Relaxed surfaces of Y5In2O (Pnma)

Miller indices refer to the conventional cell with roughly a = 8.7 Å, b = 6.7 Å, c = 14.2 Å. A slab's termination, or an adsorbate's site, needn't be the most stable one. Unless it was free, the lattice is the bulk crystal's, which may come from another functional.

A (001) slab with H added as an adsorbate (1 H, 8 In, 4 O and 20 Y atoms), relaxed in RPBE with the first 23 atoms held:
33
Lattice="6.726 0 0 0 8.7649 0 0 0 28.4298" pbc="T T F"
Y 1.681 4.972 6.507
In 5.044 5.281 6.705
Y 5.044 2.094 7.662
In 1.681 1.888 7.972
Y 0.069 7.668 8.022
Y 3.294 7.668 8.022
O 1.681 5.967 8.689
Y 0 4.391 9.366
Y 3.363 4.391 9.366
O 5.044 2.8 10.104
In 5.044 6.983 10.687
Y 3.392 1.179 10.862
Y 6.697 1.179 10.862
Y 1.681 6.78 11.132
In 1.681 3.833 12.109
Y 5.044 3.946 12.359
Y 5.044 8.328 13.571
In 1.681 8.215 13.821
Y 1.681 2.397 14.798
Y 3.392 5.561 15.068
Y 6.697 5.561 15.068
In 5.044 2.6 15.242
O 5.044 7.183 15.826
Y 3.366 0.011 16.577
Y 6.723 0.011 16.577
O 1.681 1.579 17.202
Y 0.09 3.292 17.936
Y 3.272 3.292 17.937
In 1.682 6.275 17.941
Y 5.045 6.457 18.252
In 5.044 0.894 19.239
Y 1.681 0.592 19.413
H 1.682 2.789 19.469

A (001) slab with H added as an adsorbate (1 H, 8 In, 4 O and 20 Y atoms), relaxed in RPBE with the first 23 atoms held:
33
Lattice="6.726 0 0 0 8.7649 0 0 0 28.4298" pbc="T T F"
Y 1.681 4.972 6.507
In 5.044 5.281 6.705
Y 5.044 2.094 7.662
In 1.681 1.888 7.972
Y 0.069 7.668 8.022
Y 3.294 7.668 8.022
O 1.681 5.967 8.689
Y 0 4.391 9.366
Y 3.363 4.391 9.366
O 5.044 2.8 10.104
In 5.044 6.983 10.687
Y 3.392 1.179 10.862
Y 6.697 1.179 10.862
Y 1.681 6.78 11.132
In 1.681 3.833 12.109
Y 5.044 3.946 12.359
Y 5.044 8.328 13.571
In 1.681 8.215 13.821
Y 1.681 2.397 14.798
Y 3.392 5.561 15.068
Y 6.697 5.561 15.068
In 5.044 2.6 15.242
O 5.044 7.183 15.826
Y 0.006 0.003 16.566
Y 3.357 0.003 16.566
O 1.681 1.575 17.284
In 1.682 6.214 17.921
Y 0.021 3.269 17.979
Y 3.342 3.269 17.978
Y 5.044 6.383 18.223
H 5.044 4.331 18.988
In 5.044 0.779 19.229
Y 1.682 0.564 19.415

A (001) slab with OH added as an adsorbate (1 H, 8 In, 5 O and 20 Y atoms), relaxed in RPBE with the first 23 atoms held:
34
Lattice="6.726 0 0 0 8.7649 0 0 0 28.4298" pbc="T T F"
Y 1.681 4.972 6.507
In 5.044 5.281 6.705
Y 5.044 2.094 7.662
In 1.681 1.888 7.972
Y 0.069 7.668 8.022
Y 3.294 7.668 8.022
O 1.681 5.967 8.689
Y 0 4.391 9.366
Y 3.363 4.391 9.366
O 5.044 2.8 10.104
In 5.044 6.983 10.687
Y 3.392 1.179 10.862
Y 6.697 1.179 10.862
Y 1.681 6.78 11.132
In 1.681 3.833 12.109
Y 5.044 3.946 12.359
Y 5.044 8.328 13.571
In 1.681 8.215 13.821
Y 1.681 2.397 14.798
Y 3.392 5.561 15.068
Y 6.697 5.561 15.068
In 5.044 2.6 15.242
O 5.044 7.183 15.826
Y 0.007 8.759 16.567
Y 3.356 8.759 16.567
O 1.681 1.581 17.278
In 1.682 6.209 17.871
Y 0.036 3.226 18.009
Y 3.327 3.226 18.009
Y 5.045 6.347 18.231
In 5.045 0.694 19.252
O 5.045 4.326 19.26
Y 1.681 0.531 19.427
H 5.045 4.036 20.191

A (001) slab with OH added as an adsorbate (1 H, 8 In, 5 O and 20 Y atoms), relaxed in RPBE with the first 23 atoms held:
34
Lattice="6.726 0 0 0 8.7649 0 0 0 28.4298" pbc="T T F"
Y 1.681 4.972 6.507
In 5.044 5.281 6.705
Y 5.044 2.094 7.662
In 1.681 1.888 7.972
Y 0.069 7.668 8.022
Y 3.294 7.668 8.022
O 1.681 5.967 8.689
Y 0 4.391 9.366
Y 3.363 4.391 9.366
O 5.044 2.8 10.104
In 5.044 6.983 10.687
Y 3.392 1.179 10.862
Y 6.697 1.179 10.862
Y 1.681 6.78 11.132
In 1.681 3.833 12.109
Y 5.044 3.946 12.359
Y 5.044 8.328 13.571
In 1.681 8.215 13.821
Y 1.681 2.397 14.798
Y 3.392 5.561 15.068
Y 6.697 5.561 15.068
In 5.044 2.6 15.242
O 5.044 7.183 15.826
Y 3.368 0.015 16.573
Y 6.721 0.014 16.573
O 1.682 1.579 17.234
Y 0.064 3.281 17.945
Y 3.299 3.281 17.944
In 1.682 6.274 17.925
Y 5.045 6.456 18.259
In 5.045 0.812 19.233
Y 1.682 0.513 19.454
O 1.682 2.808 19.616
H 1.682 3.376 20.403

A (001) slab (8 In, 4 O and 20 Y atoms), relaxed in RPBE with the first 23 atoms held:
32
Lattice="6.726 0 0 0 8.7649 0 0 0 28.4298" pbc="T T F"
Y 1.681 4.972 6.507
In 5.044 5.281 6.705
Y 5.044 2.094 7.662
In 1.681 1.888 7.972
Y 0.069 7.668 8.022
Y 3.294 7.668 8.022
O 1.681 5.967 8.689
Y 0 4.391 9.366
Y 3.363 4.391 9.366
O 5.044 2.8 10.104
In 5.044 6.983 10.687
Y 3.392 1.179 10.862
Y 6.697 1.179 10.862
Y 1.681 6.78 11.132
In 1.681 3.833 12.109
Y 5.044 3.946 12.359
Y 5.044 8.328 13.571
In 1.681 8.215 13.821
Y 1.681 2.397 14.798
Y 3.392 5.561 15.068
Y 6.697 5.561 15.068
In 5.044 2.6 15.242
O 5.044 7.183 15.826
Y 0 0.005 16.565
Y 3.363 0.005 16.565
O 1.681 1.579 17.243
Y 0.068 3.286 17.908
Y 3.295 3.286 17.908
In 1.682 6.27 17.966
Y 5.045 6.475 18.284
In 5.045 0.897 19.23
Y 1.681 0.595 19.422

A (001) slab with N added as an adsorbate (8 In, 1 N, 4 O and 20 Y atoms), relaxed in RPBE with the first 23 atoms held:
33
Lattice="6.726 0 0 0 8.7649 0 0 0 28.4298" pbc="T T F"
Y 1.681 4.972 6.507
In 5.044 5.281 6.705
Y 5.044 2.094 7.662
In 1.681 1.888 7.972
Y 0.069 7.668 8.022
Y 3.294 7.668 8.022
O 1.681 5.967 8.689
Y 0 4.391 9.366
Y 3.363 4.391 9.366
O 5.044 2.8 10.104
In 5.044 6.983 10.687
Y 3.392 1.179 10.862
Y 6.697 1.179 10.862
Y 1.681 6.78 11.132
In 1.681 3.833 12.109
Y 5.044 3.946 12.359
Y 5.044 8.328 13.571
In 1.681 8.215 13.821
Y 1.681 2.397 14.798
Y 3.392 5.561 15.068
Y 6.697 5.561 15.068
In 5.044 2.6 15.242
O 5.044 7.183 15.826
Y 3.379 8.732 16.608
Y 6.71 8.735 16.608
O 1.683 1.44 17.43
In 1.683 6.182 17.881
Y 0.012 3.269 18.134
Y 3.352 3.267 18.131
Y 5.047 6.382 18.544
N 5.045 4.331 18.835
In 5.042 0.73 19.337
Y 1.678 0.412 19.464

A (001) slab with C added as an adsorbate (1 C, 8 In, 4 O and 20 Y atoms), relaxed in RPBE with the first 23 atoms held:
33
Lattice="6.726 0 0 0 8.7649 0 0 0 28.4298" pbc="T T F"
Y 1.681 4.972 6.507
In 5.044 5.281 6.705
Y 5.044 2.094 7.662
In 1.681 1.888 7.972
Y 0.069 7.668 8.022
Y 3.294 7.668 8.022
O 1.681 5.967 8.689
Y 0 4.391 9.366
Y 3.363 4.391 9.366
O 5.044 2.8 10.104
In 5.044 6.983 10.687
Y 3.392 1.179 10.862
Y 6.697 1.179 10.862
Y 1.681 6.78 11.132
In 1.681 3.833 12.109
Y 5.044 3.946 12.359
Y 5.044 8.328 13.571
In 1.681 8.215 13.821
Y 1.681 2.397 14.798
Y 3.392 5.561 15.068
Y 6.697 5.561 15.068
In 5.044 2.6 15.242
O 5.044 7.183 15.826
Y 6.509 0.111 16.513
Y 3.022 8.435 16.781
O 1.638 1.689 16.983
Y 3.424 2.849 17.943
C 0.874 7.419 17.871
In 2.037 5.507 18.132
Y 0.127 2.957 18.162
Y 5.464 6.342 18.296
In 4.879 0.528 19.496
Y 1.326 8.357 19.824

A (001) slab with C added as an adsorbate (1 C, 8 In, 4 O and 20 Y atoms), relaxed in RPBE with the first 23 atoms held:
33
Lattice="6.726 0 0 0 8.7649 0 0 0 28.4298" pbc="T T F"
Y 1.681 4.972 6.507
In 5.044 5.281 6.705
Y 5.044 2.094 7.662
In 1.681 1.888 7.972
Y 0.069 7.668 8.022
Y 3.294 7.668 8.022
O 1.681 5.967 8.689
Y 0 4.391 9.366
Y 3.363 4.391 9.366
O 5.044 2.8 10.104
In 5.044 6.983 10.687
Y 3.392 1.179 10.862
Y 6.697 1.179 10.862
Y 1.681 6.78 11.132
In 1.681 3.833 12.109
Y 5.044 3.946 12.359
Y 5.044 8.328 13.571
In 1.681 8.215 13.821
Y 1.681 2.397 14.798
Y 3.392 5.561 15.068
Y 6.697 5.561 15.068
In 5.044 2.6 15.242
O 5.044 7.183 15.826
Y 3.375 8.735 16.602
Y 6.714 8.735 16.602
O 1.681 1.442 17.391
In 1.681 6.247 17.895
Y 0.045 3.314 18.029
Y 3.318 3.314 18.029
Y 5.044 6.471 18.593
C 5.044 4.359 18.863
In 5.044 0.873 19.341
Y 1.681 0.444 19.444

A (001) slab with C added as an adsorbate (1 C, 8 In, 4 O and 20 Y atoms), relaxed in RPBE with the first 23 atoms held:
33
Lattice="6.726 0 0 0 8.7649 0 0 0 28.4298" pbc="T T F"
Y 1.681 4.972 6.507
In 5.044 5.281 6.705
Y 5.044 2.094 7.662
In 1.681 1.888 7.972
Y 0.069 7.668 8.022
Y 3.294 7.668 8.022
O 1.681 5.967 8.689
Y 0 4.391 9.366
Y 3.363 4.391 9.366
O 5.044 2.8 10.104
In 5.044 6.983 10.687
Y 3.392 1.179 10.862
Y 6.697 1.179 10.862
Y 1.681 6.78 11.132
In 1.681 3.833 12.109
Y 5.044 3.946 12.359
Y 5.044 8.328 13.571
In 1.681 8.215 13.821
Y 1.681 2.397 14.798
Y 3.392 5.561 15.068
Y 6.697 5.561 15.068
In 5.044 2.6 15.242
O 5.044 7.183 15.826
Y 6.707 8.756 16.534
Y 3.354 8.746 16.609
O 1.623 1.566 17.257
Y 0.028 3.175 17.933
Y 3.252 3.291 17.906
In 1.711 6.164 17.984
Y 5.024 6.466 18.488
C 3.381 7.991 18.802
In 5.015 0.946 19.341
Y 1.69 0.469 19.547

A (001) slab with O added as an adsorbate (8 In, 5 O and 20 Y atoms), relaxed in RPBE with the first 23 atoms held:
33
Lattice="6.726 0 0 0 8.7649 0 0 0 28.4298" pbc="T T F"
Y 1.681 4.972 6.507
In 5.044 5.281 6.705
Y 5.044 2.094 7.662
In 1.681 1.888 7.972
Y 0.069 7.668 8.022
Y 3.294 7.668 8.022
O 1.681 5.967 8.689
Y 0 4.391 9.366
Y 3.363 4.391 9.366
O 5.044 2.8 10.104
In 5.044 6.983 10.687
Y 3.392 1.179 10.862
Y 6.697 1.179 10.862
Y 1.681 6.78 11.132
In 1.681 3.833 12.109
Y 5.044 3.946 12.359
Y 5.044 8.328 13.571
In 1.681 8.215 13.821
Y 1.681 2.397 14.798
Y 3.392 5.561 15.068
Y 6.697 5.561 15.068
In 5.044 2.6 15.242
O 5.044 7.183 15.826
Y 0.006 0.002 16.571
Y 3.357 0.003 16.571
O 1.681 1.562 17.038
In 1.682 6.27 17.888
Y 0.101 3.239 18.062
Y 3.263 3.239 18.062
Y 5.044 6.454 18.263
In 5.044 0.773 19.23
O 1.682 2.671 19.483
Y 1.682 0.594 19.588

A (001) slab with O added as an adsorbate (8 In, 5 O and 20 Y atoms), relaxed in RPBE with the first 23 atoms held:
33
Lattice="6.726 0 0 0 8.7649 0 0 0 28.4298" pbc="T T F"
Y 1.681 4.972 6.507
In 5.044 5.281 6.705
Y 5.044 2.094 7.662
In 1.681 1.888 7.972
Y 0.069 7.668 8.022
Y 3.294 7.668 8.022
O 1.681 5.967 8.689
Y 0 4.391 9.366
Y 3.363 4.391 9.366
O 5.044 2.8 10.104
In 5.044 6.983 10.687
Y 3.392 1.179 10.862
Y 6.697 1.179 10.862
Y 1.681 6.78 11.132
In 1.681 3.833 12.109
Y 5.044 3.946 12.359
Y 5.044 8.328 13.571
In 1.681 8.215 13.821
Y 1.681 2.397 14.798
Y 3.392 5.561 15.068
Y 6.697 5.561 15.068
In 5.044 2.6 15.242
O 5.044 7.183 15.826
Y 0 8.732 16.596
Y 3.364 8.732 16.596
O 1.682 1.483 17.416
In 1.682 6.122 17.852
Y 0.006 3.185 18.185
Y 3.358 3.185 18.184
Y 5.045 6.261 18.277
O 5.044 4.279 18.99
In 5.044 0.604 19.295
Y 1.681 0.399 19.473
